Relaxed structures: P63/mmc Sr(10-10) on P63/m Ti3Se4(11-20)

4 cells of Sr(10-10) on 2 of Ti3Se4(11-20), with [0001] along [0001]; the film is strained by +0.5% and −0.2% in the plane and +0.1% along its normal. The learned potential PET-MAD placed the film on the substrate, for up to three pairs of terminations. DFT then relaxed up to 6 Å on each side of the interface, with the rest of the substrate held and the rest of the film rigid, and the same atoms of each slab alone.

The interface (48 Se, 32 Sr and 36 Ti atoms), relaxed in r2SCAN+rVV10:
116
Lattice="7.136 0 0 0 17.0733 0 0 0 40.96" pbc="T T F"
Se 2.674 2.786 6.579
Se 6.242 2.786 6.579
Ti 0.891 1.243 7.685
Ti 4.459 1.243 7.685
Se 2.676 16.477 7.718
Se 6.244 16.477 7.718
Se 2.674 11.958 7.896
Se 6.242 11.958 7.896
Ti 0.89 4.065 8.09
Ti 4.458 4.065 8.09
Se 2.673 5.823 8.598
Se 6.241 5.823 8.598
Ti 2.673 14.22 8.805
Ti 6.241 14.22 8.805
Ti 0.891 11.781 9.711
Ti 4.459 11.781 9.711
Se 0.888 2.332 9.898
Se 4.456 2.332 9.898
Se 0.89 9.037 9.855
Se 4.458 9.037 9.855
Ti 2.675 4.098 10.507
Ti 6.243 4.098 10.507
Se 0.89 14.278 10.473
Se 4.458 14.278 10.473
Ti 2.676 7.463 10.802
Ti 6.244 7.463 10.802
Se 0.891 5.7 11.57
Se 4.459 5.7 11.57
Se 2.674 11.414 11.58
Se 6.242 11.414 11.58
Ti 0.892 9.656 12.348
Ti 4.46 9.656 12.348
Ti 0.892 12.9 12.709
Ti 4.46 12.9 12.709
Se 2.676 2.995 12.838
Se 6.244 2.995 12.838
Se 2.676 8.118 13.303
Se 6.244 8.118 13.303
Ti 2.676 5.483 13.464
Ti 6.244 5.483 13.464
Se 2.676 14.496 13.562
Se 6.244 14.496 13.562
Se 0.892 11.114 14.55
Se 4.46 11.114 14.55
Ti 0.892 3.054 14.647
Ti 4.46 3.054 14.647
Se 0.892 0.418 14.809
Se 4.46 0.418 14.809
Se 0.892 5.542 15.274
Se 4.46 5.542 15.274
Ti 2.676 12.71 15.403
Ti 6.244 12.71 15.403
Ti 6.244 15.948 15.795
Ti 2.675 15.957 15.869
Se 2.676 2.9 16.575
Se 6.244 2.877 16.554
Se 0.884 14.184 16.598
Se 4.467 14.184 16.598
Ti 0.915 1.163 17.289
Ti 4.436 1.163 17.289
Ti 0.886 4.512 17.598
Ti 4.465 4.512 17.599
Se 6.242 11.246 17.563
Se 2.675 11.354 17.703
Se 6.244 6.453 17.94
Se 2.676 6.358 18.178
Se 6.243 16.618 18.268
Se 2.675 16.635 18.384
Ti 6.242 13.648 18.493
Ti 2.676 13.844 18.451
Ti 0.791 11.422 19.318
Ti 4.558 11.423 19.319
Se 0.843 2.875 19.609
Se 4.506 2.872 19.609
Ti 6.24 4.789 19.761
Ti 2.677 4.691 20.041
Ti 6.233 7.658 20.096
Ti 2.679 7.592 20.372
Se 0.894 13.717 20.426
Se 4.454 13.717 20.428
Se 0.86 9.427 20.934
Se 4.485 9.432 20.94
Sr 2.673 1.184 21.293
Sr 6.241 16.091 21.27
Se 0.808 6.032 21.369
Se 4.54 6.031 21.374
Sr 6.242 11.837 22.221
Sr 6.242 3.381 22.469
Sr 2.671 14.203 22.979
Sr 6.244 7.774 23.256
Sr 2.67 9.865 23.45
Sr 2.67 5.386 23.689
Sr 6.219 1.069 25.629
Sr 6.226 14.021 25.795
Sr 6.226 5.388 26.266
Sr 6.225 9.918 26.257
Sr 2.655 3.347 27.18
Sr 2.655 7.616 27.18
Sr 2.655 11.884 27.18
Sr 2.655 16.152 27.18
Sr 6.223 3.347 29.651
Sr 6.223 7.616 29.651
Sr 6.223 11.884 29.651
Sr 6.223 16.152 29.651
Sr 2.661 1.215 30.895
Sr 2.661 5.484 30.895
Sr 2.661 9.752 30.895
Sr 2.661 14.02 30.895
Sr 6.226 1.208 33.342
Sr 6.226 5.476 33.342
Sr 6.226 9.744 33.342
Sr 6.226 14.012 33.342
Sr 2.658 3.343 34.53
Sr 2.658 7.611 34.53
Sr 2.658 11.879 34.53
Sr 2.658 16.148 34.53

The slab of P63/m Ti3Se4(11-20) alone (48 Se and 36 Ti atoms), relaxed in r2SCAN+rVV10:
84
Lattice="7.136 0 0 0 17.0733 0 0 0 28" pbc="T T F"
Se 2.674 2.786 6.521
Se 6.242 2.786 6.521
Ti 0.891 1.243 7.626
Ti 4.459 1.243 7.626
Se 2.676 16.477 7.66
Se 6.244 16.477 7.66
Se 2.674 11.958 7.838
Se 6.242 11.958 7.838
Ti 0.89 4.065 8.032
Ti 4.458 4.065 8.032
Se 2.673 5.823 8.539
Se 6.241 5.823 8.539
Ti 2.673 14.22 8.746
Ti 6.241 14.22 8.746
Ti 0.891 11.781 9.653
Ti 4.459 11.781 9.653
Se 0.888 2.332 9.84
Se 4.456 2.332 9.84
Se 0.89 9.037 9.796
Se 4.458 9.037 9.796
Ti 2.675 4.098 10.448
Ti 6.243 4.098 10.448
Se 0.89 14.278 10.414
Se 4.458 14.278 10.414
Ti 2.676 7.463 10.743
Ti 6.244 7.463 10.743
Se 0.891 5.7 11.511
Se 4.459 5.7 11.511
Se 2.674 11.414 11.522
Se 6.242 11.414 11.522
Ti 0.892 9.656 12.289
Ti 4.46 9.656 12.289
Ti 0.892 12.9 12.65
Ti 4.46 12.9 12.65
Se 2.676 2.995 12.779
Se 6.244 2.995 12.779
Se 2.676 8.118 13.245
Se 6.244 8.118 13.245
Ti 2.676 5.483 13.406
Ti 6.244 5.483 13.406
Se 2.676 14.496 13.504
Se 6.244 14.496 13.504
Se 0.892 11.114 14.491
Se 4.46 11.114 14.491
Ti 0.892 3.054 14.589
Ti 4.46 3.054 14.589
Se 0.892 0.418 14.75
Se 4.46 0.418 14.75
Se 0.892 5.542 15.215
Se 4.46 5.542 15.215
Ti 2.676 12.71 15.345
Ti 6.244 12.71 15.345
Ti 2.676 15.948 15.712
Ti 6.244 15.949 15.712
Se 2.676 2.845 16.478
Se 6.244 2.845 16.478
Se 0.892 14.199 16.487
Se 4.46 14.199 16.487
Ti 0.892 1.124 17.238
Ti 4.46 1.124 17.238
Ti 0.892 4.406 17.532
Ti 4.46 4.406 17.532
Se 2.676 11.347 17.609
Se 6.245 11.351 17.619
Se 2.676 6.16 18.245
Se 6.245 6.16 18.245
Se 2.676 16.592 18.188
Se 6.244 16.592 18.189
Ti 2.676 13.838 18.366
Ti 6.244 13.844 18.367
Ti 0.901 11.428 19.311
Ti 4.452 11.428 19.311
Se 0.892 2.732 19.464
Se 4.461 2.732 19.464
Ti 2.677 4.469 20.093
Ti 6.245 4.47 20.092
Se 0.891 13.662 20.224
Se 4.46 13.662 20.224
Ti 2.677 7.314 20.408
Ti 6.245 7.315 20.408
Se 0.894 9.13 20.392
Se 4.46 9.13 20.391
Se 0.893 5.788 21.518
Se 4.461 5.788 21.518

The strained slab of P63/mmc Sr(10-10) alone (32 Sr atoms), relaxed in r2SCAN+rVV10:
32
Lattice="7.136 0 0 0 17.0733 0 0 0 25.6" pbc="T T F"
Sr 6.195 3.483 6.699
Sr 6.196 7.753 6.703
Sr 6.199 12.019 6.705
Sr 6.197 16.287 6.698
Sr 2.627 1.35 7.872
Sr 2.629 5.618 7.871
Sr 2.63 9.887 7.872
Sr 2.632 14.154 7.872
Sr 6.195 1.352 10.313
Sr 6.195 5.62 10.313
Sr 6.197 9.888 10.314
Sr 6.197 14.157 10.314
Sr 2.626 3.489 11.551
Sr 2.626 7.757 11.551
Sr 2.626 12.025 11.551
Sr 2.626 16.294 11.551
Sr 6.194 3.489 14.022
Sr 6.194 7.757 14.022
Sr 6.194 12.025 14.022
Sr 6.194 16.294 14.022
Sr 2.631 1.356 15.266
Sr 2.631 5.625 15.266
Sr 2.631 9.893 15.266
Sr 2.631 14.161 15.266
Sr 6.196 1.349 17.714
Sr 6.196 5.617 17.714
Sr 6.196 9.885 17.714
Sr 6.196 14.154 17.714
Sr 2.628 3.484 18.902
Sr 2.628 7.752 18.902
Sr 2.628 12.02 18.902
Sr 2.628 16.289 18.902
